Relaxed crystal structures

GaGeF7 (P42/mmc), relaxed in r2SCAN+rVV10:
{"group": "P4_2/mmc", "cell": {"a": 6.203, "c": 7.279}, "sites": [["Ga", "2e", 0, 0, 0.25], ["Ge", "2c", 0, 0.5, 0], ["F", "2a", 0, 0, 0], ["F", "4m", 0.2737, 0.5, 0], ["F", "8o", 0, 0.3026, 0.2026]]}

GaGeF7 (Imma), relaxed in r2SCAN+rVV10:
{"group": "Imma", "cell": {"a": 7.046, "b": 10.44, "c": 6.136}, "sites": [["Ga", "4c", 0.25, 0.25, 0.25], ["Ge", "4b", 0, 0, 0.5], ["F", "4e", 0, 0.25, 0.1452], ["F", "8h", 0, 0.4697, 0.774], ["F", "16j", 0.1865, 0.3754, 0.4615]]}

GaGeF7 (P21/c), relaxed in r2SCAN+rVV10:
{"group": "P2_1/c", "cell": {"a": 11.987, "b": 4.789, "c": 7.085, "beta": 95.45}, "sites": [["Ga", "4e", 0.8899, 0.7512, 0.2156], ["Ge", "4e", 0.6667, 0.2405, 0.6471], ["F", "4e", 0.9734, 0.0645, 0.3074], ["F", "4e", 0.8899, 0.6227, 0.4658], ["F", "4e", 0.8119, 0.0795, 0.6345], ["F", "4e", 0.7558, 0.5436, 0.7369], ["F", "4e", 0.6845, 0.1153, 0.903], ["F", "4e", 0.6155, 0.5691, 0.0595], ["F", "4e", 0.5493, 0.0764, 0.1776]]}

GaGeF7 (C2221), relaxed in r2SCAN+rVV10:
{"group": "C222_1", "cell": {"a": 19.134, "b": 4.625, "c": 4.42}, "sites": [["Ga", "4a", 0.0714, 0, 0], ["Ge", "4a", 0.35, 0, 0], ["F", "4b", 0, 0.8508, 0.25], ["F", "8c", 0.0755, 0.3311, 0.2682], ["F", "8c", 0.1375, 0.8153, 0.2474], ["F", "8c", 0.2066, 0.3241, 0.2674]]}

GaGeF7 (C2221), relaxed in r2SCAN+rVV10:
{"group": "C222_1", "cell": {"a": 18.848, "b": 4.731, "c": 4.46}, "sites": [["Ge", "4a", 0.0711, 0, 0], ["Ga", "4a", 0.7862, 0, 0], ["F", "4b", 0, 0.8455, 0.25], ["F", "8c", 0.0717, 0.2991, 0.2125], ["F", "8c", 0.1414, 0.8472, 0.2495], ["F", "8c", 0.2185, 0.3225, 0.251]]}

GaGeF7 (P-1), relaxed in r2SCAN+rVV10:
{"group": "P-1", "cell": {"a": 18.939, "b": 4.789, "c": 7.073, "alpha": 89.95, "beta": 73.47, "gamma": 82.51}, "sites": [["Ga", "1a", 0, 0, 0], ["Ga", "1b", 0, 0, 0.5], ["Ga", "2i", 0.144, 0.4256, 0.4218], ["Ga", "2i", 0.4305, 0.2839, 0.2889], ["Ge", "2i", 0.1495, 0.4125, 0.921], ["Ge", "2i", 0.2868, 0.8556, 0.3559], ["Ge", "2i", 0.4212, 0.3027, 0.7924], ["F", "2i", -0.0009, 0.8724, 0.2493], ["F", "2i", 0.1398, 0.5641, 0.1722], ["F", "2i", 0.1393, 0.2914, 0.6793], ["F", "2i", 0.2893, 0.7153, 0.1329], ["F", "2i", 0.284, 0.9955, 0.5792], ["F", "2i", 0.4332, 0.4162, 0.0333], ["F", "2i", 0.432, 0.1537, 0.5402], ["F", "2i", 0.0538, 0.2978, 0.0313], ["F", "2i", 0.0897, 0.7471, 0.8899], ["F", "2i", 0.0908, 0.1351, 0.3858], ["F", "2i", 0.0528, 0.6538, 0.5372], ["F", "2i", 0.2275, 0.5556, 0.8088], ["F", "2i", 0.1852, 0.0882, 0.9778], ["F", "2i", 0.1957, 0.7187, 0.4668], ["F", "2i", 0.2341, 0.1942, 0.3067], ["F", "2i", 0.343, 0.161, 0.9033], ["F", "2i", 0.3865, 0.6284, 0.7362], ["F", "2i", 0.3772, -0.0051, 0.2443], ["F", "2i", 0.3402, 0.5184, 0.404], ["F", "2i", 0.5174, 0.4141, 0.6829], ["F", "2i", 0.4804, 0.9652, 0.8223]]}

GaGeF7 (Pnna), relaxed in r2SCAN+rVV10:
{"group": "Pnna", "cell": {"a": 9.348, "b": 4.499, "c": 10.788}, "sites": [["Ga", "4c", 0.25, 0, 0.3759], ["Ge", "4a", 0, 0, 0], ["F", "4d", 0.3215, 0.25, 0.25], ["F", "8e", 0.0854, 0.2518, 0.1172], ["F", "8e", 0.1596, 0.7475, 0.0054], ["F", "8e", 0.9215, 0.8052, 0.1172]]}
